Relaxed point defects in Ag2MgSiTe4 (I-42m)

Each is one defect in a periodic cell, named by the atoms that it adds and removes. Nearby atoms may have rearranged, and its site needn't be the most stable one. Unless it was free, the lattice is the bulk crystal's, which may come from another functional.

Fe in place of one Si atom (Ag12FeMg6Si5Te24, charge -1, atomic moments summing to 4.3 μB), relaxed in r2SCAN+rVV10:
48
Lattice="3.1336 -9.4008 -6.2722 3.1336 9.4008 -6.2722 9.4008 -3.1336 6.2722" pbc="T T T"
Mg 6.256 -0.007 -12.455
Ag 6.194 -3.102 -9.441
Te 7.661 -4.783 -7.799
Te 4.764 -1.469 -7.778
Te 11.085 -1.443 -7.789
Te 7.756 1.474 -7.79
Te 4.822 4.795 -7.763
Si 6.256 -6.245 -6.286
Mg 9.37 -3.122 -6.256
Fe 6.269 0 -6.284
Si 12.525 -0.016 -6.26
Mg 9.393 3.107 -6.293
Si 6.267 6.248 -6.265
Mg 3.145 3.102 -6.203
Te 7.747 -7.684 -4.83
Te 4.862 -4.773 -4.781
Te 11.081 -4.844 -4.818
Te 7.758 -1.469 -4.769
Te 11.086 1.416 -4.75
Te 7.71 4.814 -4.757
Te 13.971 -1.407 -4.71
Te 4.79 1.459 -4.743
Te 4.865 7.701 -4.726
Ag 6.316 -9.325 -3.158
Ag 12.518 -3.184 -3.175
Ag 9.416 -6.261 -3.142
Ag 3.214 -6.225 -3.145
Ag 6.335 -3.113 -3.113
Ag 9.438 -0.088 -3.107
Ag 3.104 0.064 -3.104
Ag 12.538 3.104 -3.128
Ag 6.197 3.156 -3.131
Ag 9.408 6.262 -3.129
Te 7.969 1.696 -1.584
Te 10.826 -7.974 -1.499
Te 7.972 -4.599 -1.483
Te 4.546 -1.711 -1.536
Te 10.881 -1.737 -1.468
Te 1.632 1.699 -1.466
Te 10.865 4.579 -1.496
Mg 6.272 -0.007 -0.079
Mg 12.526 -6.253 -0.035
Si 9.411 -3.155 0.02
Si 9.388 3.117 -0.039
Te 10.844 -4.578 1.541
Te 7.943 -1.695 1.486
Te 10.81 1.686 1.479
Ag 9.378 -0.002 3.122

Fe in place of one Si atom (Ag12FeMg6Si5Te24, charge +1, atomic moments summing to 2.9 μB), relaxed in r2SCAN+rVV10:
48
Lattice="3.1336 -9.4008 -6.2722 3.1336 9.4008 -6.2722 9.4008 -3.1336 6.2722" pbc="T T T"
Mg 6.262 -0.001 -12.49
Ag 6.184 -3.102 -9.45
Te 7.654 -4.768 -7.807
Te 4.807 -1.438 -7.761
Te 11.068 -1.413 -7.79
Te 7.724 1.456 -7.791
Te 4.825 4.783 -7.788
Si 6.265 -6.255 -6.28
Mg 9.406 -3.135 -6.269
Fe 6.277 0.016 -6.276
Si 12.532 -0.001 -6.26
Mg 9.395 3.124 -6.285
Si 6.253 6.236 -6.271
Te 7.747 -7.672 -4.802
Te 4.901 -4.756 -4.762
Te 11.097 -4.842 -4.797
Te 7.743 -1.447 -4.787
Te 4.789 1.445 -4.77
Te 7.686 4.792 -4.754
Te 13.978 -1.404 -4.723
Te 11.055 1.411 -4.748
Te 4.85 7.695 -4.738
Ag 6.289 -9.334 -3.179
Ag 3.221 -6.222 -3.168
Ag 12.547 -3.185 -3.18
Ag 9.43 -6.261 -3.136
Ag 6.358 -3.09 -3.088
Ag 9.433 -0.091 -3.09
Ag 3.127 0.059 -3.095
Ag 6.187 3.143 -3.12
Ag 12.525 3.102 -3.144
Ag 9.369 6.258 -3.124
Te 7.96 1.692 -1.563
Te 10.838 -7.962 -1.5
Te 7.979 -4.608 -1.491
Te 10.884 -1.769 -1.482
Te 4.549 -1.719 -1.524
Te 1.65 1.716 -1.486
Te 10.855 4.583 -1.514
Mg 12.536 -6.27 -0.008
Si 9.401 -3.171 0.035
Mg 6.265 -0.018 -0.038
Mg 12.516 -0.004 0.028
Si 9.396 3.127 -0.045
Te 10.867 -4.582 1.548
Te 7.941 -1.716 1.501
Te 10.8 1.686 1.494
Ag 9.36 -0.011 3.122

Mn in place of one Si atom (Ag12Mg6MnSi5Te24, charge +3, atomic moments summing to 2.4 μB), relaxed in r2SCAN+rVV10:
48
Lattice="3.1336 -9.4008 -6.2722 3.1336 9.4008 -6.2722 9.4008 -3.1336 6.2722" pbc="T T T"
Mg 6.266 -0.031 -12.488
Ag 6.166 -3.065 -9.446
Te 7.638 -4.746 -7.836
Te 11.065 -1.437 -7.819
Te 7.781 1.504 -7.809
Te 4.817 4.795 -7.784
Te 4.722 -1.492 -7.728
Si 6.268 -6.218 -6.288
Mg 9.429 -3.184 -6.285
Mn 6.275 0.016 -6.281
Si 12.528 -0.041 -6.256
Si 6.261 6.26 -6.273
Mg 3.105 3.155 -6.218
Te 7.732 -7.653 -4.817
Te 11.099 -4.871 -4.801
Te 7.794 -1.507 -4.812
Te 4.766 1.499 -4.757
Te 7.687 4.802 -4.773
Te 4.91 -4.753 -4.733
Te 14.006 -1.414 -4.721
Te 11.066 1.373 -4.747
Te 4.869 7.701 -4.728
Ag 6.322 -9.327 -3.167
Ag 12.548 -3.191 -3.197
Ag 9.437 -6.288 -3.12
Ag 3.199 -6.188 -3.142
Ag 6.367 -3.081 -3.076
Ag 9.435 -0.135 -3.094
Ag 3.098 0.104 -3.105
Ag 12.501 3.083 -3.142
Ag 6.202 3.175 -3.118
Ag 9.377 6.231 -3.129
Te 4.543 -1.684 -1.559
Te 7.959 1.675 -1.602
Te 10.854 -7.981 -1.493
Te 7.998 -4.605 -1.505
Te 10.922 -1.762 -1.479
Te 1.63 1.73 -1.477
Te 10.851 4.568 -1.519
Mg 6.265 0.01 -0.056
Si 9.38 3.095 -0.051
Mg 6.298 -6.262 0.009
Si 9.424 -3.155 0.03
Mg 12.488 -6.284 0.067
Te 7.92 -1.723 1.48
Te 10.792 1.697 1.506
Te 10.832 -4.56 1.596
Ag 9.354 -0.028 3.101

Mn in place of one Si atom (Ag12Mg6MnSi5Te24, charge +1, atomic moments summing to 2.4 μB), loosely relaxed in r2SCAN+rVV10:
48
Lattice="3.1336 -9.4008 -6.2722 3.1336 9.4008 -6.2722 9.4008 -3.1336 6.2722" pbc="T T T"
Mg 6.268 -0.006 -12.496
Ag 6.179 -3.099 -9.434
Te 7.649 -4.784 -7.813
Te 11.084 -1.426 -7.787
Te 7.79 1.489 -7.765
Te 4.825 4.804 -7.785
Te 4.747 -1.479 -7.743
Si 6.262 -6.261 -6.282
Mg 9.432 -3.174 -6.3
Mn 6.27 0.014 -6.278
Si 12.535 -0.011 -6.254
Si 6.255 6.252 -6.271
Te 7.735 -7.675 -4.796
Te 11.095 -4.852 -4.796
Te 4.888 -4.776 -4.757
Te 7.778 -1.5 -4.812
Te 4.76 1.499 -4.784
Te 7.692 4.804 -4.762
Te 13.995 -1.408 -4.717
Te 11.07 1.401 -4.735
Te 4.844 7.694 -4.73
Ag 6.304 -9.351 -3.169
Ag 12.534 -3.172 -3.189
Ag 9.431 -6.274 -3.14
Ag 3.217 -6.228 -3.133
Ag 6.34 -3.101 -3.102
Ag 9.42 -0.096 -3.104
Ag 3.134 0.068 -3.118
Ag 12.522 3.11 -3.147
Ag 6.206 3.158 -3.125
Ag 9.384 6.252 -3.131
Te 7.954 1.685 -1.562
Te 10.831 -7.976 -1.498
Te 7.995 -4.589 -1.508
Te 10.883 -1.751 -1.483
Te 4.548 -1.709 -1.533
Te 1.656 1.708 -1.49
Te 10.854 4.576 -1.508
Mg 12.491 -6.295 0.02
Mg 6.313 -6.244 0.009
Si 9.401 -3.153 0.028
Mg 6.254 -0.013 -0.037
Mg 12.49 0.035 0.015
Si 9.392 3.121 -0.044
Te 7.934 -1.706 1.494
Te 10.792 1.694 1.504
Te 10.851 -4.561 1.554
Ag 9.363 -0.017 3.124

Mn in place of one Si atom (Ag12Mg6MnSi5Te24, charge -1, atomic moments summing to 3.8 μB), relaxed in r2SCAN+rVV10:
48
Lattice="3.1336 -9.4008 -6.2722 3.1336 9.4008 -6.2722 9.4008 -3.1336 6.2722" pbc="T T T"
Mg 6.252 -0.006 -12.444
Ag 6.189 -3.121 -9.459
Te 7.659 -4.763 -7.802
Te 4.711 -1.508 -7.838
Te 11.076 -1.443 -7.796
Te 7.812 1.525 -7.844
Te 4.823 4.779 -7.763
Si 6.253 -6.24 -6.287
Mn 6.267 0.006 -6.307
Si 12.517 -0.018 -6.263
Si 6.265 6.23 -6.257
Mg 9.348 -3.08 -6.248
Mg 3.177 3.081 -6.186
Te 7.766 -7.673 -4.854
Te 4.87 -4.756 -4.795
Te 11.059 -4.836 -4.843
Te 7.715 4.805 -4.75
Te 7.774 -1.465 -4.688
Te 13.962 -1.407 -4.712
Te 11.091 1.418 -4.75
Te 4.769 1.454 -4.652
Te 4.86 7.691 -4.727
Ag 6.331 -9.329 -3.197
Ag 3.214 -6.212 -3.178
Ag 12.489 -3.182 -3.2
Ag 9.425 -6.259 -3.143
Ag 6.335 -3.125 -3.083
Ag 9.464 -0.074 -3.075
Ag 3.076 0.044 -3.06
Ag 12.536 3.1 -3.122
Ag 6.198 3.166 -3.112
Ag 9.404 6.263 -3.131
Te 7.977 1.707 -1.585
Te 10.816 -7.983 -1.507
Te 7.99 -4.602 -1.477
Te 4.537 -1.727 -1.527
Te 10.903 -1.734 -1.458
Te 1.618 1.704 -1.454
Te 10.869 4.586 -1.495
Mg 12.512 -6.26 -0.052
Mg 6.277 -0.013 -0.092
Mg 6.274 -6.293 -0.026
Si 9.421 -3.158 0.026
Si 9.39 3.127 -0.04
Te 10.845 -4.588 1.544
Te 7.947 -1.696 1.482
Te 10.807 1.676 1.465
Ag 9.377 0.001 3.119

Mn in place of one Si atom (Ag12Mg6MnSi5Te24, charge -3, atomic moments summing to 4 μB), relaxed in r2SCAN+rVV10:
48
Lattice="3.1336 -9.4008 -6.2722 3.1336 9.4008 -6.2722 9.4008 -3.1336 6.2722" pbc="T T T"
Mg 6.267 0.015 -12.464
Ag 6.201 -3.121 -9.476
Te 4.725 -1.508 -7.87
Te 7.662 -4.751 -7.783
Te 11.079 -1.463 -7.765
Te 7.819 1.53 -7.846
Te 4.812 4.801 -7.738
Mn 6.277 -0.01 -6.271
Si 12.521 -0.019 -6.261
Si 6.279 6.256 -6.264
Si 6.248 -6.221 -6.226
Mg 9.348 -3.125 -6.232
Mg 3.158 3.089 -6.18
Te 7.818 -7.772 -4.869
Te 11.057 -4.867 -4.829
Te 4.755 -4.704 -4.797
Te 11.091 1.429 -4.754
Te 7.728 4.818 -4.762
Te 7.807 -1.535 -4.681
Te 13.959 -1.418 -4.712
Te 4.741 1.502 -4.666
Te 4.863 7.707 -4.736
Ag 6.336 -9.335 -3.172
Ag 9.385 -6.299 -3.153
Ag 12.481 -3.184 -3.198
Ag 3.194 -6.223 -3.147
Ag 6.311 -3.175 -3.098
Ag 9.469 -0.086 -3.098
Ag 3.076 0.05 -3.069
Ag 12.544 3.114 -3.123
Ag 6.192 3.194 -3.117
Te 7.985 1.714 -1.619
Te 10.816 -7.974 -1.485
Te 8.006 -4.608 -1.472
Te 4.557 -1.715 -1.533
Te 1.605 1.713 -1.458
Te 10.866 4.591 -1.489
Te 10.909 -1.722 -1.449
Mg 6.28 -6.281 -0.06
Mg 12.534 -6.23 -0.082
Mg 6.293 0 -0.114
Si 9.382 3.114 -0.042
Si 9.443 -3.154 0.076
Te 10.918 -4.654 1.541
Te 7.882 -1.625 1.458
Te 10.799 1.672 1.462
Ag 6.287 -3.115 3.133
Ag 9.351 -0.005 3.119

Mn in place of one Si atom (Ag12Mg6MnSi5Te24, charge -2, atomic moments summing to 4.5 μB), relaxed in r2SCAN+rVV10:
48
Lattice="3.1336 -9.4008 -6.2722 3.1336 9.4008 -6.2722 9.4008 -3.1336 6.2722" pbc="T T T"
Mg 6.248 -0.009 -12.41
Ag 6.188 -3.115 -9.457
Te 4.707 -1.515 -7.852
Te 7.82 1.527 -7.859
Te 7.656 -4.772 -7.793
Te 11.087 -1.456 -7.8
Te 4.825 4.788 -7.762
Si 6.251 -6.228 -6.285
Mn 6.273 -0.001 -6.278
Si 12.514 -0.02 -6.27
Mg 9.393 3.098 -6.311
Si 6.273 6.241 -6.268
Mg 9.356 -3.113 -6.249
Mg 3.164 3.096 -6.174
Te 7.764 -7.683 -4.861
Te 4.847 -4.756 -4.795
Te 11.063 -4.846 -4.843
Te 11.098 1.426 -4.755
Te 7.719 4.813 -4.757
Te 7.824 -1.523 -4.7
Te 13.945 -1.402 -4.701
Te 4.736 1.501 -4.663
Te 4.873 7.685 -4.719
Ag 6.334 -9.328 -3.189
Ag 3.215 -6.224 -3.169
Ag 12.483 -3.184 -3.189
Ag 9.408 -6.253 -3.146
Ag 6.336 -3.134 -3.102
Ag 9.469 -0.078 -3.097
Ag 3.07 0.063 -3.067
Ag 12.539 3.105 -3.11
Ag 6.201 3.174 -3.115
Te 7.979 1.7 -1.603
Te 10.813 -7.975 -1.505
Te 7.984 -4.601 -1.46
Te 4.546 -1.715 -1.542
Te 10.871 4.582 -1.472
Te 10.897 -1.722 -1.447
Te 1.603 1.701 -1.429
Mg 12.525 -6.241 -0.07
Mg 6.283 -0.005 -0.11
Si 9.429 -3.15 0.022
Si 9.379 3.11 -0.035
Te 10.843 -4.587 1.547
Te 7.945 -1.692 1.48
Te 10.805 1.674 1.463
Ag 6.289 -3.148 3.144
Ag 9.378 0.001 3.123

Mn in place of one Si atom (Ag12Mg6MnSi5Te24, atomic moments summing to 3.1 μB), relaxed in r2SCAN+rVV10:
48
Lattice="3.1336 -9.4008 -6.2722 3.1336 9.4008 -6.2722 9.4008 -3.1336 6.2722" pbc="T T T"
Mg 6.251 -0.004 -12.46
Ag 6.194 -3.128 -9.477
Te 7.753 1.482 -7.871
Te 7.648 -4.764 -7.796
Te 4.788 -1.455 -7.838
Te 11.079 -1.426 -7.794
Te 4.814 4.787 -7.783
Si 6.261 -6.25 -6.277
Mg 3.154 -3.104 -6.309
Mg 9.38 -3.107 -6.259
Mn 6.284 0.018 -6.272
Si 12.525 0.002 -6.269
Mg 9.365 3.093 -6.296
Si 6.256 6.229 -6.27
Mg 3.14 3.098 -6.23
Te 7.762 -7.668 -4.821
Te 11.074 -4.843 -4.817
Te 4.896 -4.743 -4.777
Te 11.056 1.413 -4.755
Te 7.696 4.795 -4.754
Te 7.77 -1.473 -4.714
Te 13.963 -1.394 -4.722
Te 4.763 1.462 -4.696
Te 4.859 7.691 -4.739
Ag 6.326 -9.344 -3.201
Ag 3.208 -6.196 -3.19
Ag 12.517 -3.182 -3.209
Ag 9.428 -6.259 -3.13
Ag 6.349 -3.12 -3.06
Ag 9.456 -0.077 -3.068
Ag 3.094 0.05 -3.063
Ag 12.52 3.104 -3.147
Ag 6.195 3.166 -3.102
Ag 9.39 6.257 -3.131
Te 7.968 1.699 -1.564
Te 10.841 -7.957 -1.495
Te 7.974 -4.626 -1.463
Te 10.885 -1.775 -1.474
Te 4.547 -1.72 -1.52
Te 1.63 1.712 -1.458
Te 10.862 4.585 -1.503
Mg 6.273 -0.016 -0.054
Si 9.405 -3.174 0.037
Si 9.395 3.128 -0.04
Te 10.865 -4.586 1.549
Te 7.949 -1.707 1.498
Te 10.803 1.671 1.472
Ag 9.37 -0.003 3.127

Mn in place of one Si atom (Ag12Mg6MnSi5Te24, charge +2, atomic moments summing to 1.7 μB), relaxed in r2SCAN+rVV10:
48
Lattice="3.1336 -9.4008 -6.2722 3.1336 9.4008 -6.2722 9.4008 -3.1336 6.2722" pbc="T T T"
Mg 6.295 -0.01 -12.51
Ag 6.162 -3.075 -9.431
Te 7.645 -4.751 -7.821
Te 11.059 -1.435 -7.807
Te 7.793 1.51 -7.801
Te 4.815 4.786 -7.777
Te 4.709 -1.505 -7.713
Si 6.262 -6.248 -6.299
Mg 9.426 -3.181 -6.279
Mn 6.274 0.014 -6.281
Si 12.537 -0.021 -6.264
Si 6.27 6.256 -6.27
Te 7.743 -7.657 -4.814
Te 11.097 -4.863 -4.802
Te 7.792 -1.511 -4.797
Te 4.759 1.5 -4.754
Te 7.694 4.795 -4.767
Te 4.91 -4.761 -4.748
Te 14.001 -1.422 -4.733
Te 11.066 1.383 -4.745
Te 4.857 7.69 -4.729
Ag 6.319 -9.331 -3.177
Ag 3.199 -6.196 -3.152
Ag 12.548 -3.191 -3.186
Ag 9.429 -6.278 -3.132
Ag 6.346 -3.081 -3.093
Ag 9.433 -0.121 -3.092
Ag 3.123 0.078 -3.111
Ag 12.515 3.093 -3.144
Ag 6.202 3.169 -3.114
Ag 9.385 6.254 -3.137
Te 7.954 1.674 -1.582
Te 10.831 -7.978 -1.494
Te 8.004 -4.58 -1.517
Te 10.917 -1.752 -1.469
Te 4.539 -1.706 -1.546
Te 1.65 1.724 -1.497
Te 10.851 4.575 -1.518
Mg 6.251 -0.016 -0.052
Mg 6.328 -6.235 -0.008
Si 9.411 -3.158 0.023
Si 9.384 3.103 -0.046
Mg 12.461 -6.312 0.052
Mg 12.493 0.024 0.064
Te 7.939 -1.707 1.484
Te 10.783 1.699 1.514
Te 10.841 -4.554 1.585
Ag 9.349 -0.018 3.117

Sn in place of one Te atom (Ag12Mg6Si6SnTe23, charge -2), relaxed in r2SCAN+rVV10:
48
Lattice="3.1336 -9.4008 -6.2722 3.1336 9.4008 -6.2722 9.4008 -3.1336 6.2722" pbc="T T T"
Mg 6.315 0.063 -12.041
Ag 6.257 -2.979 -9.457
Sn 7.391 1.113 -8.369
Te 7.655 -4.857 -7.879
Te 11.119 -1.57 -7.804
Te 4.636 5.005 -7.765
Te 4.608 -1.667 -7.675
Mg 9.09 2.848 -6.83
Si 6.224 -0.083 -6.451
Si 6.286 -6.288 -6.279
Mg 9.322 -3.156 -6.321
Mg 3.163 3.086 -6.298
Si 12.456 -0.091 -6.203
Si 6.247 6.236 -6.194
Te 10.916 1.528 -4.969
Te 7.832 4.673 -4.94
Te 7.891 -7.629 -4.844
Te 11.136 -4.763 -4.789
Te 7.686 -1.442 -4.81
Te 4.838 1.375 -4.816
Te 4.899 -4.832 -4.739
Te 14.069 -1.168 -4.493
Te 5.096 7.812 -4.513
Ag 12.684 -3.132 -3.154
Ag 9.454 0.005 -3.207
Ag 6.291 3.153 -3.231
Ag 12.273 3.207 -3.249
Ag 9.435 6.125 -3.192
Ag 9.538 -6.196 -3.077
Ag 6.3 -3.074 -3.107
Ag 3.121 0.06 -3.109
Ag 6.608 -9.109 -2.946
Ag 3.292 -5.945 -2.739
Te 8.014 1.725 -1.561
Te 10.789 -8.071 -1.49
Te 7.934 -4.611 -1.518
Te 4.539 -1.7 -1.499
Te 10.84 -1.728 -1.548
Te 1.627 1.612 -1.372
Te 10.939 4.696 -1.311
Mg 6.314 -0.021 -0.092
Si 9.379 -3.159 -0.032
Si 9.431 3.151 0.006
Mg 12.386 -6.438 0.118
Te 10.799 -4.551 1.543
Te 7.964 -1.699 1.494
Te 10.871 1.694 1.515
Ag 9.452 -0.035 3.156

Sn in place of one Te atom (Ag12Mg6Si6SnTe23), relaxed in r2SCAN+rVV10:
48
Lattice="3.1336 -9.4008 -6.2722 3.1336 9.4008 -6.2722 9.4008 -3.1336 6.2722" pbc="T T T"
Ag 6.222 -3.101 -9.388
Te 10.731 -1.071 -7.876
Te 5.164 4.505 -7.869
Te 7.733 -4.802 -7.847
Te 4.759 -1.479 -7.752
Sn 7.882 1.55 -7.488
Si 6.299 -6.219 -6.331
Mg 9.375 -3.07 -6.323
Si 6.262 -0.06 -6.255
Si 12.437 0.059 -6.29
Mg 3.206 3.125 -6.291
Si 6.329 6.183 -6.29
Te 13.848 -1.505 -4.861
Te 4.749 7.616 -4.89
Te 7.709 -7.68 -4.82
Te 4.823 -4.852 -4.799
Te 11.085 -4.789 -4.828
Te 7.669 -1.514 -4.705
Te 4.809 1.385 -4.738
Te 11.189 1.459 -4.602
Te 7.752 4.927 -4.625
Ag 5.617 -8.955 -3.532
Ag 3.536 -6.906 -3.446
Ag 9.416 -6.251 -3.183
Ag 6.274 3.103 -3.19
Ag 6.241 -3.222 -3.087
Ag 12.48 -3.146 -3.081
Ag 3.114 -0.019 -3.088
Ag 9.378 -0.024 -3.148
Ag 12.734 3.008 -2.887
Ag 9.25 6.512 -2.905
Te 10.814 4.583 -1.603
Te 10.811 -7.959 -1.516
Te 8.011 -4.578 -1.467
Te 4.59 -1.713 -1.499
Te 10.83 -1.67 -1.456
Te 1.687 1.741 -1.537
Te 7.946 1.685 -1.521
Mg 12.479 -6.285 0.027
Mg 6.289 -0.022 0.011
Si 9.396 3.147 -0.037
Si 9.418 -3.132 0.06
Mg 6.441 -6.119 0.255
Te 10.866 1.718 1.448
Te 10.82 -4.606 1.578
Te 7.941 -1.712 1.564
Ag 9.403 0.055 3.088
Mg 9.379 -3.116 6.209

Sn in place of one Te atom (Ag12Mg6Si6SnTe23, charge +2), relaxed in r2SCAN+rVV10:
48
Lattice="3.1336 -9.4008 -6.2722 3.1336 9.4008 -6.2722 9.4008 -3.1336 6.2722" pbc="T T T"
Ag 6.203 -3.188 -9.366
Sn 7.127 0.893 -8.385
Te 10.953 -1.35 -7.858
Te 4.95 -1.267 -7.828
Te 4.917 4.71 -7.827
Te 7.688 -4.772 -7.73
Si 6.251 -6.252 -6.276
Mg 9.393 -3.098 -6.237
Mg 3.223 3.171 -6.158
Si 6.339 0.047 -6.047
Te 13.852 -1.517 -4.935
Te 4.719 7.574 -4.887
Te 4.862 -4.756 -4.771
Te 11.114 -4.812 -4.805
Te 10.959 1.393 -4.834
Te 7.628 4.627 -4.809
Te 7.707 -7.613 -4.717
Te 7.726 -1.49 -4.633
Te 4.777 1.392 -4.619
Ag 3.02 -6.258 -3.451
Ag 6.239 -9.491 -3.449
Ag 12.549 2.991 -3.204
Ag 9.198 6.213 -3.166
Ag 9.438 -6.176 -3.118
Ag 12.458 -3.119 -3.135
Ag 6.286 -3.178 -3.006
Ag 3.077 -0.072 -3.02
Ag 9.399 -0.019 -3.045
Ag 6.179 3.096 -3.005
Te 10.844 -7.945 -1.574
Te 10.803 4.512 -1.633
Te 4.623 -1.682 -1.452
Te 10.968 -1.589 -1.458
Te 7.914 1.649 -1.477
Te 1.679 1.732 -1.521
Te 8.035 -4.552 -1.41
Si 9.344 -9.311 -0.086
Mg 12.54 -6.279 -0.067
Si 3.222 -3.199 -0.031
Si 9.526 -3.072 -0.037
Si 9.375 3.099 -0.027
Mg 6.278 -0.014 0.12
Mg 7.298 -5.213 1.193
Te 10.886 -4.602 1.492
Te 10.811 1.699 1.506
Te 7.984 -1.809 1.556
Ag 9.379 -0.019 3.095
Mg 9.391 -3.153 6.138

Sn in place of one Te atom (Ag32Mg16Si16SnTe63, charge -1, atomic moments summing to 0.5 μB), relaxed in r2SCAN+rVV10:
128
Lattice="12.5344 12.5344 0 -12.5344 12.5344 0 0 12.5344 12.5444" pbc="T T T"
Si -3.154 9.362 0.033
Si 9.381 15.606 0.013
Mg 6.261 18.741 0.017
Mg 0.026 25.041 0.102
Te -7.893 14.261 1.434
Te 1.786 4.64 1.455
Te -1.699 7.911 1.522
Te 4.622 7.958 1.493
Te -4.603 10.803 1.534
Te 1.697 10.817 1.503
Te 7.992 10.849 1.497
Te -1.683 14.205 1.477
Te 4.586 14.214 1.49
Te -4.554 17.112 1.517
Te 1.711 17.092 1.508
Te 7.982 17.09 1.52
Te -1.647 20.495 1.47
Te 4.597 20.484 1.484
Te 10.848 14.223 1.551
Te 1.731 23.338 1.553
Ag -9.528 12.731 3.013
Ag -12.386 15.647 3.009
Ag -0.033 9.415 3.132
Ag 6.265 9.474 3.131
Ag -3.166 12.566 3.104
Ag 3.11 12.565 3.119
Ag -6.302 15.737 3.145
Ag -0.044 15.703 3.115
Ag 6.239 15.711 3.141
Ag -3.099 18.863 3.113
Ag 3.138 18.851 3.127
Ag 9.478 18.722 3.216
Ag -9.332 18.837 3.169
Ag -0.05 22.007 3.161
Ag 6.152 22.019 3.211
Ag -3.089 25.05 3.186
Te 1.42 7.695 4.75
Te -1.473 11.104 4.738
Te -4.859 13.979 4.747
Te 1.4 13.974 4.748
Te 7.669 13.956 4.746
Te 1.397 20.231 4.749
Te 7.663 20.203 4.682
Te -4.825 20.267 4.74
Te 4.695 23.756 4.736
Te 4.782 11.095 4.768
Te 11.195 17.243 4.764
Te 4.779 17.35 4.777
Te -7.726 17.353 4.834
Te -1.477 17.357 4.769
Te -1.507 23.571 4.847
Sn 1.545 26.647 4.753
Mg -3.166 9.358 6.186
Mg 3.107 21.941 6.241
Si 0.058 25.129 6.171
Si -0.012 12.512 6.265
Mg -3.134 15.618 6.267
Mg 3.124 15.618 6.278
Si -6.232 18.809 6.252
Si -0.006 18.778 6.275
Si 6.263 18.785 6.256
Mg -9.406 21.893 6.269
Mg -3.144 21.883 6.328
Si -6.282 25.052 6.273
Si 6.253 25.066 6.269
Mg -3.11 28.127 6.264
Si 0.001 31.323 6.282
Mg 3.121 28.213 6.397
Te 7.761 17.369 7.734
Te 4.851 20.27 7.744
Te 11.063 20.256 7.736
Te 1.421 23.604 7.742
Te 7.722 23.589 7.726
Te 1.441 11.072 7.765
Te -1.436 13.95 7.791
Te 4.835 13.966 7.797
Te 1.453 17.343 7.773
Te -4.778 17.374 7.759
Te -1.42 20.205 7.819
Te -7.654 20.257 7.771
Te -4.842 23.616 7.785
Te -1.467 26.439 7.779
Te 4.899 26.494 7.848
Te 1.423 29.966 7.868
Ag 3.088 25.06 9.341
Ag -0.046 28.168 9.339
Ag 3.084 12.578 9.41
Ag -6.218 15.736 9.405
Ag -0.005 15.691 9.41
Ag 6.317 15.704 9.368
Ag -9.326 18.85 9.408
Ag 3.112 18.876 9.361
Ag 12.502 21.947 9.402
Ag 0.003 21.978 9.406
Ag 6.264 21.975 9.419
Ag 9.378 25.041 9.398
Ag -3.153 25.057 9.428
Ag -3.107 31.353 9.422
Ag -3.146 18.821 9.454
Ag -6.28 21.978 9.452
Te -1.728 17.069 11.049
Te 4.572 17.129 10.955
Te 1.661 20.488 11.042
Te 7.955 20.496 11.025
Te -8.035 23.36 11.03
Te 4.528 23.372 11.021
Te -4.613 26.736 11.04
Te 1.67 26.747 11.004
Te 7.932 26.725 11.032
Te -1.714 29.592 11.023
Te 4.565 29.62 11.035
Te 1.654 32.98 11.009
Te 1.656 14.225 11.07
Te -4.614 20.479 11.062
Te -1.731 23.337 11.052
Te 10.854 23.394 11.056
Si 3.168 15.682 12.494
Mg -0.017 18.761 12.528
Si 3.135 21.903 12.542
Mg -6.287 24.999 12.52
Mg 0.004 25.027 12.512
Mg 6.249 25.016 12.532
Si -3.162 28.173 12.539
Si 3.117 28.166 12.529
Mg -6.258 31.297 12.517
Mg -0.012 31.267 12.52
Si 3.087 34.413 12.534
Si -3.124 34.46 12.533
